Relaxed structures: R32 Ni3Se2(10-11) on P63/mmc Ru(10-10)

2 cells of Ni3Se2(10-11) on 3 of Ru(10-10), with [1-10-1] along [0001]; the film is strained by +1.9% and −3.4% in the plane and +1.0% along its normal. The learned potential PET-MAD placed the film on the substrate, for up to three pairs of terminations. DFT then relaxed up to 6 Å on each side of the interface, with the rest of the substrate held and the rest of the film rigid, and the same atoms of each slab alone.

The interface (18 Ni, 30 Ru and 12 Se atoms), relaxed in r2SCAN+rVV10:
60
Lattice="0 4.2669 0 -8.0975 0 0 0 0 35.84" pbc="T T F"
Ru -8.097 3.196 6.686
Ru -5.397 3.196 6.686
Ru -2.698 3.196 6.686
Ru -6.746 1.063 7.348
Ru -4.047 1.063 7.348
Ru -1.348 1.063 7.348
Ru -6.749 3.199 8.871
Ru -4.05 3.199 8.871
Ru -1.35 3.199 8.871
Ru -5.399 1.065 9.641
Ru -2.699 1.065 9.641
Ru 0 1.065 9.641
Ru -5.399 3.2 11.225
Ru -2.7 3.2 11.225
Ru -0.001 3.2 11.225
Ru -6.748 1.074 11.985
Ru -4.042 1.064 11.995
Ru -1.359 1.066 11.995
Ru -6.74 3.217 13.549
Ru -4.038 3.204 13.57
Ru -1.353 3.194 13.58
Ru -8.091 1.058 14.299
Ru -5.388 1.06 14.313
Ru -2.708 1.06 14.374
Ru -5.384 3.196 15.849
Ru -0.013 3.188 15.82
Ru -2.688 3.172 15.883
Ru -6.735 1.151 16.527
Ru -1.3 1.025 16.627
Ru -4.089 1.085 16.681
Ni -1.253 2.973 18.143
Ni -5.544 2.522 18.378
Se -2.716 0.385 18.564
Se -6.699 0.211 18.654
Ni -0.627 0.742 19.44
Ni -4.679 0.523 19.607
Ni -6.693 1.638 20.601
Ni -2.62 1.635 20.589
Se -0.617 2.788 20.606
Se -4.642 2.705 20.684
Se -6.76 0.513 22.668
Se -2.699 0.513 22.67
Ni -1.665 2.65 22.737
Ni -5.729 2.65 22.761
Ni -4.728 0.526 23.792
Ni -0.679 0.526 23.792
Ni -6.745 1.573 24.837
Ni -2.696 1.573 24.837
Se -4.702 2.705 24.857
Se -0.653 2.705 24.857
Se -6.859 0.45 26.881
Se -2.811 0.45 26.881
Ni -5.725 2.63 26.934
Ni -1.676 2.63 26.934
Ni -4.854 0.487 28.037
Ni -0.806 0.487 28.037
Ni -6.935 1.666 28.858
Ni -2.886 1.666 28.858
Se -4.899 2.654 29.192
Se -0.851 2.654 29.192

The strained slab of R32 Ni3Se2(10-11) alone (18 Ni and 12 Se atoms), relaxed in r2SCAN+rVV10:
30
Lattice="0 4.2669 0 -8.0975 0 0 0 0 24" pbc="T T F"
Se -6.66 0.72 6.601
Se -2.611 0.72 6.601
Ni -5.75 2.856 6.908
Ni -1.701 2.856 6.908
Ni -4.639 0.669 7.772
Ni -0.59 0.669 7.772
Ni -6.665 1.64 8.851
Ni -2.616 1.64 8.851
Se -4.606 2.816 8.894
Se -0.558 2.816 8.894
Se -6.723 0.543 10.905
Se -2.674 0.543 10.905
Ni -5.686 2.679 10.972
Ni -1.638 2.679 10.972
Ni -4.694 0.566 12.026
Ni -0.645 0.566 12.026
Ni -6.711 1.613 13.071
Ni -2.662 1.613 13.071
Se -4.668 2.745 13.091
Se -0.619 2.745 13.091
Se -6.825 0.49 15.115
Se -2.776 0.49 15.115
Ni -5.691 2.67 15.168
Ni -1.642 2.67 15.168
Ni -4.82 0.526 16.27
Ni -0.771 0.526 16.27
Ni -6.901 1.706 17.092
Ni -2.852 1.706 17.092
Se -4.865 2.694 17.426
Se -0.817 2.694 17.426
